Relaxed crystal structures

SrYGe (I4/mmm), relaxed in r2SCAN:
{"group": "I4/mmm", "cell": {"a": 4.669, "c": 16.723}, "sites": [["Sr", "4e", 0, 0, 0.321], ["Y", "4c", 0, 0.5, 0], ["Ge", "4e", 0, 0, 0.1206]]}

BaYGe (I4/mmm), relaxed in r2SCAN:
{"group": "I4/mmm", "cell": {"a": 4.756, "c": 17.619}, "sites": [["Ba", "4e", 0, 0, 0.3228], ["Y", "4c", 0, 0.5, 0], ["Ge", "4e", 0, 0, 0.1135]]}

BaYGe (P4/nmm), relaxed in r2SCAN:
{"group": "P4/nmm", "origin": 2, "cell": {"a": 4.833, "c": 8.52}, "sites": [["Y", "2a", 0.75, 0.25, 0], ["Ge", "2c", 0.25, 0.25, 0.2177], ["Ba", "2c", 0.25, 0.25, 0.6402]]}

BaYGe (Pnma), relaxed in r2SCAN:
{"group": "Pnma", "cell": {"a": 8.741, "b": 5.008, "c": 8.66}, "sites": [["Ba", "4c", 0.0212, 0.25, 0.6623], ["Y", "4c", 0.1418, 0.25, 0.0771], ["Ge", "4c", 0.3022, 0.25, 0.393]]}

Ba2Y3Ge4 (Pnma), relaxed in r2SCAN:
{"group": "Pnma", "cell": {"a": 7.844, "b": 15.555, "c": 8.27}, "sites": [["Ba", "8d", 0.9862, 0.0969, 0.6723], ["Y", "8d", 0.8169, 0.1233, 0.17], ["Y", "4c", 0.1474, 0.25, -0.0022], ["Ge", "4c", 0.0179, 0.25, 0.3605], ["Ge", "4c", 0.2834, 0.25, 0.6081], ["Ge", "8d", 0.1407, 0.0424, 0.0406]]}

SrY3Ge4 (Pmmn), relaxed in r2SCAN:
{"group": "Pmmn", "origin": 2, "cell": {"a": 4.377, "b": 3.983, "c": 22.118}, "sites": [["Sr", "2a", 0.25, 0.25, 0.06], ["Ge", "2a", 0.25, 0.25, 0.8971], ["Ge", "2b", 0.25, 0.75, 0.8204], ["Y", "2b", 0.25, 0.75, 0.204], ["Y", "2b", 0.25, 0.75, 0.6876], ["Ge", "2b", 0.25, 0.75, 0.3383], ["Ge", "2a", 0.25, 0.25, 0.4204], ["Y", "2a", 0.25, 0.25, 0.5545]]}

BaY4Ge5 (Cmcm), relaxed in r2SCAN:
{"group": "Cmcm", "cell": {"a": 4.336, "b": 60.449, "c": 3.97}, "sites": [["Ba", "4c", 0, 0.2127, 0.25], ["Y", "4c", 0, 0.0244, 0.25], ["Y", "4c", 0, 0.4358, 0.25], ["Y", "4c", 0, 0.613, 0.25], ["Y", "4c", 0, 0.8469, 0.25], ["Ge", "4c", 0, 0.4849, 0.25], ["Ge", "4c", 0, 0.0735, 0.25], ["Ge", "4c", 0, 0.8963, 0.25], ["Ge", "4c", 0, 0.6617, 0.25], ["Ge", "4c", 0, 0.3115, 0.25]]}

BaLaGe2 (Pmmn), relaxed in r2SCAN:
{"group": "Pmmn", "origin": 2, "cell": {"a": 4.748, "b": 4.181, "c": 12.028}, "sites": [["Ba", "2a", 0.25, 0.25, 0.1158], ["Ge", "2a", 0.25, 0.25, 0.7961], ["Ge", "2b", 0.25, 0.75, 0.6612], ["La", "2b", 0.25, 0.75, 0.3952]]}

CsY3Ge5 (Cmcm), relaxed in PBEsol:
{"group": "Cmcm", "cell": {"a": 4.337, "b": 55.918, "c": 3.891}, "sites": [["Cs", "4c", 0, 0.649, 0.25], ["Y", "4c", 0, 0.026, 0.25], ["Y", "4c", 0, 0.4303, 0.25], ["Y", "4c", 0, 0.2726, 0.25], ["Ge", "4c", 0, 0.4841, 0.25], ["Ge", "4c", 0, 0.0781, 0.25], ["Ge", "4c", 0, 0.8927, 0.25], ["Ge", "4c", 0, 0.8095, 0.25], ["Ge", "4c", 0, 0.2198, 0.25]]}

RbY4Ge5 (Cmcm), relaxed in PBEsol:
{"group": "Cmcm", "cell": {"a": 4.288, "b": 62.422, "c": 3.911}, "sites": [["Rb", "4c", 0, 0.21, 0.25], ["Y", "4c", 0, 0.0235, 0.25], ["Y", "4c", 0, 0.4385, 0.25], ["Y", "4c", 0, 0.6083, 0.25], ["Y", "4c", 0, 0.853, 0.25], ["Ge", "4c", 0, 0.4857, 0.25], ["Ge", "4c", 0, 0.0706, 0.25], ["Ge", "4c", 0, 0.9007, 0.25], ["Ge", "4c", 0, 0.6551, 0.25], ["Ge", "4c", 0, 0.3191, 0.25]]}

RbY4Ge5 (Cmcm), relaxed in r2SCAN:
{"group": "Cmcm", "cell": {"a": 4.357, "b": 63.63, "c": 3.946}, "sites": [["Rb", "4c", 0, 0.2075, 0.25], ["Y", "4c", 0, 0.0232, 0.25], ["Y", "4c", 0, 0.4391, 0.25], ["Y", "4c", 0, 0.6071, 0.25], ["Y", "4c", 0, 0.8539, 0.25], ["Ge", "4c", 0, 0.4858, 0.25], ["Ge", "4c", 0, 0.0699, 0.25], ["Ge", "4c", 0, 0.9015, 0.25], ["Ge", "4c", 0, 0.6535, 0.25], ["Ge", "4c", 0, 0.3215, 0.25]]}

CsY4Ge5 (Cmcm), relaxed in PBEsol:
{"group": "Cmcm", "cell": {"a": 4.292, "b": 64.197, "c": 3.914}, "sites": [["Cs", "4c", 0, 0.2064, 0.25], ["Y", "4c", 0, 0.0228, 0.25], ["Y", "4c", 0, 0.4403, 0.25], ["Y", "4c", 0, 0.6052, 0.25], ["Y", "4c", 0, 0.857, 0.25], ["Ge", "4c", 0, 0.486, 0.25], ["Ge", "4c", 0, 0.0686, 0.25], ["Ge", "4c", 0, 0.9035, 0.25], ["Ge", "4c", 0, 0.6508, 0.25], ["Ge", "4c", 0, 0.3243, 0.25]]}

CsY4Ge5 (Cmcm), relaxed in r2SCAN:
{"group": "Cmcm", "cell": {"a": 4.361, "b": 65.674, "c": 3.95}, "sites": [["Cs", "4c", 0, 0.2039, 0.25], ["Y", "4c", 0, 0.0225, 0.25], ["Y", "4c", 0, 0.441, 0.25], ["Y", "4c", 0, 0.6037, 0.25], ["Y", "4c", 0, 0.8584, 0.25], ["Ge", "4c", 0, 0.4862, 0.25], ["Ge", "4c", 0, 0.0677, 0.25], ["Ge", "4c", 0, 0.9046, 0.25], ["Ge", "4c", 0, 0.6486, 0.25], ["Ge", "4c", 0, 0.3272, 0.25]]}

KY4Ge5 (Cmcm), relaxed in PBEsol:
{"group": "Cmcm", "cell": {"a": 4.314, "b": 55.84, "c": 3.913}, "sites": [["K", "4c", 0, 0.2267, 0.25], ["Y", "4c", 0, 0.0262, 0.25], ["Y", "4c", 0, 0.4313, 0.25], ["Y", "4c", 0, 0.6209, 0.25], ["Y", "4c", 0, 0.8359, 0.25], ["Ge", "4c", 0, 0.484, 0.25], ["Ge", "4c", 0, 0.0788, 0.25], ["Ge", "4c", 0, 0.8891, 0.25], ["Ge", "4c", 0, 0.6733, 0.25], ["Ge", "4c", 0, 0.298, 0.25]]}

KY4Ge5 (Cmcm), relaxed in r2SCAN:
{"group": "Cmcm", "cell": {"a": 4.376, "b": 56.06, "c": 3.951}, "sites": [["K", "4c", 0, 0.2273, 0.25], ["Y", "4c", 0, 0.0264, 0.25], ["Y", "4c", 0, 0.4309, 0.25], ["Y", "4c", 0, 0.6216, 0.25], ["Y", "4c", 0, 0.8345, 0.25], ["Ge", "4c", 0, 0.4839, 0.25], ["Ge", "4c", 0, 0.0792, 0.25], ["Ge", "4c", 0, 0.8883, 0.25], ["Ge", "4c", 0, 0.6742, 0.25], ["Ge", "4c", 0, 0.2974, 0.25]]}

KY4Ge5 (Pmma), relaxed in r2SCAN:
{"group": "Pmma", "cell": {"a": 3.944, "b": 4.356, "c": 31.092}, "sites": [["K", "2e", 0.25, 0, 0.084], ["Y", "2e", 0.25, 0, 0.4525], ["Y", "2e", 0.25, 0, 0.7989], ["Y", "2f", 0.25, 0.5, 0.2807], ["Y", "2f", 0.25, 0.5, 0.6246], ["Ge", "2e", 0.25, 0, 0.357], ["Ge", "2e", 0.25, 0, 0.7015], ["Ge", "2f", 0.25, 0.5, 0.1859], ["Ge", "2f", 0.25, 0.5, 0.5292], ["Ge", "2f", 0.25, 0.5, 0.8654]]}

KY4Ge5 (Cmcm), relaxed in r2SCAN:
{"group": "Cmcm", "cell": {"a": 4.139, "b": 56.293, "c": 4.178}, "sites": [["K", "4c", 0, 0.2728, 0.25], ["Y", "4c", 0, 0.0262, 0.25], ["Y", "4c", 0, 0.4308, 0.25], ["Y", "4c", 0, 0.6215, 0.25], ["Y", "4c", 0, 0.835, 0.25], ["Ge", "4c", 0, 0.4832, 0.25], ["Ge", "4c", 0, 0.0789, 0.25], ["Ge", "4c", 0, 0.8876, 0.25], ["Ge", "4c", 0, 0.6745, 0.25], ["Ge", "4c", 0, 0.2026, 0.25]]}
